Relaxed structures: Fm-3m LiCl(100) on R-3m B6P(10-11)

6 cells of LiCl(100) on 3 of B6P(10-11), with [001] along [1-10-1]; the film is strained by +3.1% and −3.6% in the plane and +0.6% along its normal. The learned potential PET-MAD placed the film on the substrate, for up to three pairs of terminations. DFT then relaxed up to 6 Å on each side of the interface, with the rest of the substrate held and the rest of the film rigid, and the same atoms of each slab alone.

The interface (144 B, 48 Cl, 48 Li and 24 P atoms), relaxed in r2SCAN+rVV10:
264
Lattice="5.2341 0 0 0.2464 14.7149 0 0 0 51.84" pbc="T T F"
P 1.048 4.36 6.669
P 2.875 9.265 6.669
P 4.702 14.17 6.669
B 2.199 1.526 7.516
B 3.554 2.469 7.459
B 4.026 6.431 7.516
B 0.147 7.374 7.459
B 0.619 11.336 7.516
B 1.974 12.279 7.459
B 3.708 0.77 7.867
B 2.019 3.204 7.868
B 0.3 5.675 7.867
B 3.846 8.109 7.868
B 2.127 10.58 7.867
B 0.438 13.014 7.868
B 4.657 2.037 8.741
B 3.535 3.653 8.741
B 1.25 6.941 8.741
B 5.362 8.558 8.741
B 3.077 11.846 8.741
B 1.955 13.463 8.741
B 2.183 0.376 8.813
B 1.116 1.918 8.812
B 4.01 5.281 8.813
B 2.943 6.823 8.812
B 0.602 10.186 8.813
B 4.769 11.728 8.812
B 3.676 0.843 9.646
B 2.073 3.152 9.647
B 0.269 5.748 9.646
B 3.9 8.057 9.647
B 2.096 10.653 9.646
B 0.493 12.962 9.647
B 3.642 2.53 10.11
B 0.235 7.434 10.11
B 2.062 12.339 10.11
B 2.183 1.517 10.294
B 4.01 6.422 10.294
B 0.603 11.327 10.294
P 1.09 4.393 10.7
P 2.917 9.298 10.7
P 4.743 14.203 10.7
P 4.639 3.222 11.586
P 1.231 8.127 11.586
P 3.058 13.032 11.586
B 1.724 1.198 11.958
B 3.551 6.103 11.958
B 5.378 11.008 11.958
B 0.253 0.176 12.166
B 2.08 5.081 12.166
B 3.907 9.986 12.166
B 0.229 1.857 12.634
B 3.647 4.471 12.634
B 2.055 6.762 12.634
B 0.24 9.376 12.634
B 3.882 11.667 12.634
B 2.066 14.281 12.634
B 2.794 0.799 13.446
B 1.724 2.339 13.446
B 4.621 5.704 13.446
B 3.551 7.244 13.446
B 1.214 10.609 13.446
B 5.378 12.149 13.446
B 4.513 0.641 13.567
B 2.176 4.006 13.567
B 1.106 5.546 13.567
B 4.003 8.911 13.567
B 2.933 10.451 13.567
B 0.595 13.816 13.567
B 0.253 1.874 14.379
B 3.671 4.488 14.379
B 2.08 6.779 14.379
B 0.264 9.393 14.379
B 3.907 11.684 14.379
B 2.091 14.298 14.379
B 1.82 1.264 14.847
B 3.647 6.169 14.847
B 0.24 11.074 14.847
B 0.349 0.242 15.055
B 2.176 5.147 15.055
B 4.003 10.052 15.055
P 4.496 3.123 15.427
P 1.088 8.028 15.427
P 2.915 12.933 15.427
P 2.812 1.953 16.324
P 4.639 6.858 16.324
P 1.231 11.763 16.324
B 1.724 4.834 16.696
B 3.551 9.739 16.696
B 5.378 14.644 16.696
B 0.253 3.812 16.904
B 2.08 8.717 16.904
B 3.907 13.622 16.904
B 3.636 0.588 17.372
B 1.82 3.202 17.372
B 0.229 5.493 17.372
B 3.647 8.107 17.372
B 2.055 10.398 17.372
B 0.24 13.012 17.372
B 5.131 1.07 18.184
B 2.794 4.435 18.184
B 1.724 5.975 18.184
B 4.621 9.34 18.184
B 3.551 10.88 18.184
B 1.214 14.245 18.184
B 0.349 2.737 18.305
B 4.513 4.277 18.305
B 2.176 7.642 18.305
B 1.106 9.182 18.305
B 4.003 12.547 18.305
B 2.933 14.087 18.305
B 3.66 0.605 19.117
B 1.845 3.219 19.117
B 0.253 5.51 19.117
B 3.671 8.124 19.117
B 2.08 10.415 19.117
B 0.264 13.029 19.117
B 1.82 4.9 19.585
B 3.647 9.805 19.585
B 5.474 14.71 19.585
B 0.349 3.878 19.793
B 2.176 8.783 19.793
B 4.003 13.688 19.793
P 4.505 6.753 20.135
P 2.68 1.86 20.192
P 1.07 11.667 20.151
P 2.846 5.591 21.049
P 0.984 0.683 21.087
P 4.605 10.496 21.059
B 5.168 3.528 21.442
B 1.668 8.475 21.388
B 3.525 13.368 21.483
B 0.306 7.433 21.563
B 2.026 12.39 21.62
B 3.68 2.538 21.695
B 3.698 4.248 22.115
B 1.868 6.86 22.082
B 0.175 9.105 22.081
B 3.573 11.711 22.117
B 5.253 1.913 22.173
B 2.027 14.049 22.167
B 2.762 8.133 22.814
B 1.019 3.168 22.942
B 5.254 4.661 22.852
B 0.498 6.285 22.949
B 4.474 7.906 22.879
B 1.586 9.642 22.895
B 2.038 11.276 22.941
B 1.01 12.819 23.013
B 4.539 12.902 23.007
B 3.527 14.476 23.047
B 3.776 1.46 23.128
B 2.724 3.087 23.086
B 0.09 1.924 23.944
B 3.777 4.389 23.854
B 1.943 6.972 23.929
B 3.525 11.59 23.866
B 1.984 14.063 23.936
B 5.371 9.001 23.956
B 2.076 8.766 24.249
B 5.281 3.653 24.304
B 5.17 7.179 24.267
B 2.017 12.333 24.349
B 3.505 13.283 24.412
B 3.796 2.697 24.461
P 3.424 6.014 24.871
P 3.863 9.947 24.89
P 0.975 0.672 25.064
Cl 0.724 4.327 25.96
Cl 1.401 11.723 26.038
Cl 3.416 2.487 26.346
Cl 3.972 13.575 26.253
Li 2.109 9.082 26.671
Li 4.666 7.196 26.841
Li 0.458 2.13 26.869
Li 2.822 4.862 26.907
Li 4.475 11.206 26.86
Li 1.753 13.963 26.888
Cl 2.442 6.993 27.8
Cl 5.282 9.258 27.826
Cl 5.066 1.95 29.691
Cl 2.554 14.26 29.7
Cl 2.462 4.291 29.911
Cl 5.161 11.928 29.953
Li 2.421 1.954 30.084
Li 2.466 6.983 30.09
Li 5.123 9.263 30.107
Li 5.152 14.26 30.107
Li 5.077 4.441 30.161
Cl 5.09 6.78 30.163
Cl 2.567 9.442 30.181
Li 2.483 11.775 30.179
Cl 2.4 1.981 32.589
Li 5.017 1.981 32.589
Li 2.441 4.433 32.589
Cl 5.058 4.433 32.589
Cl 2.482 6.886 32.589
Li 5.099 6.886 32.589
Li 2.523 9.338 32.589
Cl 5.14 9.338 32.589
Cl 2.564 11.791 32.589
Li 5.181 11.791 32.589
Li 2.605 14.243 32.589
Cl 5.222 14.243 32.589
Li 2.4 1.981 35.145
Cl 5.017 1.981 35.145
Cl 2.441 4.433 35.145
Li 5.058 4.433 35.145
Li 2.482 6.886 35.145
Cl 5.099 6.886 35.145
Cl 2.523 9.338 35.145
Li 5.14 9.338 35.145
Li 2.564 11.791 35.145
Cl 5.181 11.791 35.145
Cl 2.605 14.243 35.145
Li 5.222 14.243 35.145
Cl 2.4 1.981 37.701
Li 5.017 1.981 37.701
Li 2.441 4.433 37.701
Cl 5.058 4.433 37.701
Cl 2.482 6.886 37.701
Li 5.099 6.886 37.701
Li 2.523 9.338 37.701
Cl 5.14 9.338 37.701
Cl 2.564 11.791 37.701
Li 5.181 11.791 37.701
Li 2.605 14.243 37.701
Cl 5.222 14.243 37.701
Li 2.4 1.981 40.257
Cl 5.017 1.981 40.257
Cl 2.441 4.433 40.257
Li 5.058 4.433 40.257
Li 2.482 6.886 40.257
Cl 5.099 6.886 40.257
Cl 2.523 9.338 40.257
Li 5.14 9.338 40.257
Li 2.564 11.791 40.257
Cl 5.181 11.791 40.257
Cl 2.605 14.243 40.257
Li 5.222 14.243 40.257
Cl 2.398 1.98 42.785
Cl 5.056 4.432 42.785
Cl 2.481 6.885 42.785
Cl 5.139 9.337 42.785
Cl 2.563 11.79 42.785
Cl 5.221 14.242 42.785
Li 5.032 1.984 42.85
Li 2.456 4.437 42.85
Li 5.114 6.889 42.85
Li 2.538 9.342 42.85
Li 5.196 11.794 42.85
Li 2.62 14.247 42.85
Li 2.405 1.983 45.219
Li 5.063 4.435 45.219
Li 2.487 6.888 45.219
Li 5.145 9.34 45.219
Li 2.569 11.793 45.219
Li 5.227 14.245 45.219
Cl 5.021 1.98 45.401
Cl 2.445 4.433 45.401
Cl 5.103 6.885 45.401
Cl 2.527 9.338 45.401
Cl 5.185 11.79 45.401
Cl 2.609 14.243 45.401

The strained slab of Fm-3m LiCl(100) alone (48 Cl and 48 Li atoms), relaxed in r2SCAN+rVV10:
96
Lattice="5.2341 0 0 0.2464 14.7149 0 0 0 32" pbc="T T F"
Cl 2.38 1.964 7.023
Cl 5.034 4.415 7.024
Cl 2.462 6.868 7.023
Cl 5.123 9.319 7.022
Cl 2.546 11.775 7.023
Cl 5.203 14.224 7.023
Li 4.981 1.966 7.218
Li 2.433 4.42 7.217
Li 5.056 6.866 7.218
Li 2.473 9.325 7.215
Li 5.133 11.777 7.217
Li 2.564 14.228 7.216
Li 2.362 1.964 9.556
Cl 4.996 1.967 9.639
Cl 2.416 4.414 9.639
Li 5.061 4.419 9.566
Li 2.451 6.868 9.554
Cl 5.078 6.871 9.639
Cl 2.506 9.32 9.638
Li 5.096 9.324 9.556
Li 2.543 11.773 9.56
Cl 5.159 11.775 9.639
Cl 2.587 14.225 9.639
Li 5.192 14.228 9.562
Cl 2.376 1.964 12.166
Li 4.994 1.964 12.166
Li 2.417 4.417 12.166
Cl 5.035 4.417 12.166
Cl 2.458 6.869 12.166
Li 5.076 6.869 12.166
Li 2.5 9.322 12.166
Cl 5.117 9.322 12.166
Cl 2.541 11.774 12.166
Li 5.158 11.774 12.166
Li 2.582 14.227 12.166
Cl 5.199 14.227 12.166
Li 2.376 1.964 14.722
Cl 4.994 1.964 14.722
Cl 2.417 4.417 14.722
Li 5.035 4.417 14.722
Li 2.458 6.869 14.722
Cl 5.076 6.869 14.722
Cl 2.5 9.322 14.722
Li 5.117 9.322 14.722
Li 2.541 11.774 14.722
Cl 5.158 11.774 14.722
Cl 2.582 14.227 14.722
Li 5.199 14.227 14.722
Cl 2.376 1.964 17.277
Li 4.994 1.964 17.277
Li 2.417 4.417 17.277
Cl 5.035 4.417 17.277
Cl 2.458 6.869 17.277
Li 5.076 6.869 17.277
Li 2.5 9.322 17.277
Cl 5.117 9.322 17.277
Cl 2.541 11.774 17.277
Li 5.158 11.774 17.277
Li 2.582 14.227 17.277
Cl 5.199 14.227 17.277
Li 2.376 1.964 19.833
Cl 4.994 1.964 19.833
Cl 2.417 4.417 19.833
Li 5.035 4.417 19.833
Li 2.458 6.869 19.833
Cl 5.076 6.869 19.833
Cl 2.5 9.322 19.833
Li 5.117 9.322 19.833
Li 2.541 11.774 19.833
Cl 5.158 11.774 19.833
Cl 2.582 14.227 19.833
Li 5.199 14.227 19.833
Cl 2.375 1.963 22.361
Li 5.009 1.967 22.427
Li 2.433 4.42 22.427
Cl 5.033 4.416 22.361
Cl 2.457 6.868 22.361
Li 5.091 6.872 22.427
Li 2.515 9.325 22.427
Cl 5.115 9.321 22.361
Cl 2.539 11.773 22.361
Li 5.173 11.777 22.427
Li 2.597 14.23 22.427
Cl 5.198 14.226 22.361
Li 2.381 1.966 24.795
Li 5.04 4.419 24.795
Li 2.464 6.871 24.795
Li 5.122 9.323 24.795
Li 2.546 11.776 24.795
Li 5.204 14.228 24.795
Cl 4.998 1.964 24.978
Cl 2.422 4.416 24.978
Cl 5.08 6.868 24.978
Cl 2.504 9.321 24.978
Cl 5.162 11.773 24.978
Cl 2.586 14.226 24.978
